Relaxed structures: P63mc MgTe(10-10) on P21/c Ba2TiO4(001)

4 cells of MgTe(10-10) on 3 of Ba2TiO4(001), with [0001] along [010]; the film is strained by +2.9% and +0.4% in the plane and −1.4% along its normal. The learned potential PET-MAD placed the film on the substrate, for up to three pairs of terminations. DFT then relaxed up to 6 Å on each side of the interface, with the rest of the substrate held and the rest of the film rigid, and the same atoms of each slab alone.

The interface (48 Ba, 40 Mg, 96 O, 40 Te and 24 Ti atoms), relaxed in r2SCAN+rVV10:
248
Lattice="0 7.6536 0 -18.2865 0 0 0 0 51.84" pbc="T T F"
Ba -18.216 3.525 6.576
Ba -12.12 3.525 6.576
Ba -6.025 3.525 6.576
O -13.772 1.7 6.984
O -7.677 1.7 6.984
O -1.581 1.7 6.984
O -16.779 1.336 7.096
O -10.683 1.336 7.096
O -4.588 1.336 7.096
O -15.687 3.996 7.595
O -9.591 3.996 7.595
O -3.496 3.996 7.595
Ti -15.329 2.198 7.716
Ti -9.234 2.198 7.716
Ti -3.138 2.198 7.716
O -12.838 5.918 7.661
O -6.742 5.918 7.661
O -0.647 5.918 7.661
Ba -15.433 6.546 7.787
Ba -9.338 6.546 7.787
Ba -3.242 6.546 7.787
Ba -12.407 1.068 9.252
Ba -6.311 1.068 9.252
Ba -0.216 1.068 9.252
O -18.282 3.618 9.258
O -12.187 3.618 9.258
O -6.091 3.618 9.258
Ti -12.51 5.392 9.344
Ti -6.415 5.392 9.344
Ti -0.319 5.392 9.344
O -15.155 1.499 9.413
O -9.06 1.499 9.413
O -2.964 1.499 9.413
O -17.102 6.275 9.912
O -11.006 6.275 9.912
O -4.91 6.275 9.912
O -13.948 5.856 10.374
O -7.853 5.856 10.374
O -1.757 5.856 10.374
Ba -15.787 3.822 10.639
Ba -9.692 3.822 10.639
Ba -3.596 3.822 10.639
Ba -15.554 0.004 11.712
Ba -9.459 0.004 11.712
Ba -3.363 0.004 11.712
O -17.347 2.032 11.834
O -11.252 2.032 11.834
O -5.156 2.032 11.834
O -14.196 2.486 12.338
O -8.1 2.486 12.338
O -2.005 2.486 12.338
Ti -12.663 1.687 12.925
Ti -6.568 1.687 12.925
Ti -0.472 1.687 12.925
Ba -12.83 5.032 12.999
Ba -6.735 5.032 12.999
Ba -0.639 5.032 12.999
O -16.243 5.209 13.02
O -10.148 5.209 13.02
O -4.052 5.209 13.02
O -12.941 7.57 13.081
O -6.846 7.57 13.081
O -0.75 7.57 13.081
O -15.659 0.083 14.502
O -9.563 0.083 14.502
O -3.468 0.083 14.502
O -12.357 2.444 14.563
O -6.261 2.444 14.563
O -0.166 2.444 14.563
Ba -15.77 2.622 14.584
Ba -9.674 2.622 14.584
Ba -3.579 2.622 14.584
Ti -15.937 5.966 14.658
Ti -9.841 5.966 14.658
Ti -3.746 5.966 14.658
O -14.404 5.168 15.245
O -8.309 5.168 15.245
O -2.213 5.168 15.245
O -17.349 5.622 15.75
O -11.253 5.622 15.75
O -5.158 5.622 15.75
Ba -13.046 7.65 15.871
Ba -6.951 7.65 15.871
Ba -0.855 7.65 15.871
Ba -12.819 3.823 16.951
Ba -6.724 3.823 16.951
Ba -0.628 3.823 16.951
O -14.612 1.795 17.073
O -8.517 1.795 17.073
O -2.421 1.795 17.073
O -17.556 1.341 17.578
O -11.461 1.341 17.578
O -5.365 1.341 17.578
Ti -16.024 2.139 18.164
Ti -9.928 2.139 18.164
Ti -3.833 2.139 18.164
Ba -16.191 6.448 18.238
Ba -10.095 6.448 18.238
Ba -4 6.448 18.238
O -16.302 3.91 18.32
O -10.207 3.91 18.32
O -4.111 3.91 18.32
O -13.508 6.271 18.259
O -7.413 6.271 18.259
O -1.317 6.271 18.259
O -12.924 3.744 19.741
O -6.829 3.744 19.741
O -0.733 3.744 19.741
Ba -13.035 1.205 19.823
Ba -6.939 1.205 19.823
Ba -0.844 1.205 19.823
O -15.718 1.383 19.802
O -9.622 1.383 19.802
O -3.527 1.383 19.802
Ti -13.202 5.514 19.897
Ti -7.106 5.514 19.897
Ti -1.011 5.514 19.897
O -17.765 6.312 20.484
O -11.67 6.312 20.484
O -5.574 6.312 20.484
O -14.614 5.859 20.989
O -8.518 5.859 20.989
O -2.423 5.859 20.989
Ba -16.407 3.83 21.11
Ba -10.311 3.83 21.11
Ba -4.216 3.83 21.11
Ba -16.165 7.645 22.149
Ba -4.01 0.011 22.223
O -18.037 1.886 22.21
O -11.869 2.009 22.197
Ba -10.098 0.015 22.25
O -5.833 2.132 22.458
O -14.808 2.482 22.741
O -2.668 2.49 22.829
O -8.755 2.512 22.875
Ti -13.277 1.652 23.286
Ti -1.131 1.672 23.377
Ba -7.37 5.065 23.376
Ti -7.269 1.698 23.495
Ba -13.299 4.984 23.514
O -17.001 5.258 23.529
O -13.522 7.533 23.497
O -7.569 7.58 23.545
O -10.624 5.332 23.642
O -4.204 5.298 23.629
Ba -1.391 5.039 23.712
O -1.563 7.611 23.794
O -12.938 2.326 24.906
O -0.694 2.481 24.915
Ba -16.365 2.814 24.936
O -4.814 0.149 25.028
O -16.35 0.21 24.962
Ba -4.297 2.667 25.005
Ti -16.488 6.066 25.096
O -10.048 0.087 25.236
O -7.024 2.484 25.154
Ba -10.404 2.626 25.324
Ti -10.339 5.977 25.326
Ti -4.426 6.074 25.269
O -14.902 5.354 25.482
O -8.787 5.059 25.767
O -5.913 5.181 25.849
Ba -13.639 0.005 26.186
O -2.894 5.737 26.234
O -11.864 5.577 26.253
Ba -0.945 0.189 26.391
O -17.691 5.632 26.396
Mg -7.301 3.967 26.493
Ba -7.393 7.511 26.468
Mg -3.076 5.26 28.147
Mg -12.089 5.125 28.169
Mg -17.061 5.152 28.183
Te -16.842 2.33 28.342
Te -3.066 2.43 28.273
Te -12.258 2.361 28.407
Te -7.74 2.494 28.689
Te -14.588 6.223 29.332
Te -5.385 6.316 29.328
Te -9.852 6.262 29.361
Te -0.88 6.366 29.609
Mg -14.557 1.442 29.711
Mg -5.321 1.435 29.675
Mg -10.056 1.338 29.758
Mg -0.848 1.585 29.777
Mg -9.948 5.396 32.01
Mg -5.415 5.418 31.994
Mg -14.527 5.39 32.081
Te -14.554 2.549 32.226
Te -5.372 2.562 32.216
Mg -0.842 5.385 32.219
Te -9.986 2.551 32.258
Te -0.822 2.584 32.294
Mg -16.827 1.511 33.437
Mg -12.256 1.511 33.437
Mg -7.684 1.511 33.437
Mg -3.113 1.511 33.437
Te -16.828 6.335 33.439
Te -12.256 6.335 33.439
Te -7.685 6.335 33.439
Te -3.113 6.335 33.439
Te -16.827 2.509 36.048
Te -12.256 2.509 36.048
Te -7.684 2.509 36.048
Te -3.112 2.509 36.048
Mg -16.828 5.338 36.049
Mg -12.256 5.338 36.049
Mg -7.685 5.338 36.049
Mg -3.113 5.338 36.049
Mg -14.542 1.511 37.326
Mg -9.97 1.511 37.326
Mg -5.398 1.511 37.326
Mg -0.827 1.511 37.326
Te -14.542 6.335 37.328
Te -9.97 6.335 37.328
Te -5.399 6.335 37.328
Te -0.827 6.335 37.328
Te -14.541 2.509 39.937
Te -9.97 2.509 39.937
Te -5.398 2.509 39.937
Te -0.827 2.509 39.937
Mg -14.542 5.338 39.938
Mg -9.97 5.338 39.938
Mg -5.399 5.338 39.938
Mg -0.827 5.338 39.938
Mg -16.829 1.48 41.16
Mg -12.258 1.48 41.16
Mg -7.686 1.48 41.16
Mg -3.114 1.48 41.16
Te -16.828 6.313 41.23
Te -12.256 6.313 41.23
Te -7.685 6.313 41.23
Te -3.113 6.313 41.23
Te -16.826 2.42 43.822
Te -12.255 2.42 43.822
Te -7.683 2.42 43.822
Te -3.111 2.42 43.822
Mg -16.83 5.337 43.906
Mg -12.258 5.337 43.906
Mg -7.686 5.337 43.906
Mg -3.115 5.337 43.906
Mg -14.541 0.983 44.456
Mg -9.97 0.983 44.456
Mg -5.398 0.983 44.456
Mg -0.826 0.983 44.456
Te -14.545 6.097 45.281
Te -9.973 6.097 45.281
Te -5.402 6.097 45.281
Te -0.83 6.097 45.281

The strained slab of P63mc MgTe(10-10) alone (40 Mg and 40 Te atoms), relaxed in r2SCAN+rVV10:
80
Lattice="0 7.6536 0 -18.2865 0 0 0 0 30.24" pbc="T T F"
Te -16.828 2.274 6.526
Te -12.253 2.276 6.523
Te -7.686 2.28 6.525
Te -3.113 2.275 6.525
Mg -16.825 4.809 7.369
Mg -12.252 4.813 7.368
Mg -7.679 4.813 7.374
Mg -3.109 4.81 7.366
Mg -14.539 1.513 7.895
Mg -9.969 1.512 7.895
Mg -5.399 1.513 7.895
Mg -0.827 1.511 7.896
Te -14.538 6.249 7.994
Te -0.824 6.249 7.993
Te -9.965 6.252 7.996
Te -5.393 6.252 7.991
Te -14.539 2.479 10.578
Te -9.968 2.48 10.579
Te -5.396 2.481 10.579
Te -0.824 2.48 10.579
Mg -14.542 5.302 10.648
Mg -9.969 5.303 10.65
Mg -5.398 5.305 10.647
Mg -0.826 5.303 10.648
Mg -16.825 1.514 11.873
Mg -12.253 1.514 11.873
Mg -7.682 1.514 11.873
Mg -3.11 1.514 11.873
Te -16.825 6.339 11.874
Te -12.254 6.339 11.874
Te -7.682 6.339 11.874
Te -3.111 6.339 11.874
Te -16.825 2.512 14.484
Te -12.253 2.512 14.484
Te -7.682 2.512 14.484
Te -3.11 2.512 14.484
Mg -16.826 5.341 14.485
Mg -12.254 5.341 14.485
Mg -7.682 5.341 14.485
Mg -3.111 5.341 14.485
Mg -14.539 1.514 15.762
Mg -9.968 1.514 15.762
Mg -5.396 1.514 15.762
Mg -0.824 1.514 15.762
Te -14.54 6.339 15.763
Te -9.968 6.339 15.763
Te -5.396 6.339 15.763
Te -0.825 6.339 15.763
Te -14.539 2.512 18.373
Te -9.967 2.512 18.373
Te -5.396 2.512 18.373
Te -0.824 2.512 18.373
Mg -14.54 5.341 18.374
Mg -9.968 5.341 18.374
Mg -5.396 5.341 18.374
Mg -0.825 5.341 18.374
Mg -16.827 1.483 19.596
Mg -12.255 1.483 19.596
Mg -7.684 1.483 19.596
Mg -3.112 1.483 19.596
Te -16.826 6.316 19.666
Te -12.254 6.316 19.666
Te -7.682 6.316 19.666
Te -3.111 6.316 19.666
Te -16.824 2.423 22.257
Te -12.252 2.423 22.257
Te -7.681 2.423 22.257
Te -3.109 2.423 22.257
Mg -16.827 5.34 22.342
Mg -12.256 5.34 22.342
Mg -7.684 5.34 22.342
Mg -3.113 5.34 22.342
Mg -14.539 0.986 22.892
Mg -9.967 0.986 22.892
Mg -5.396 0.986 22.892
Mg -0.824 0.986 22.892
Te -14.542 6.1 23.717
Te -9.971 6.1 23.717
Te -5.399 6.1 23.717
Te -0.828 6.1 23.717
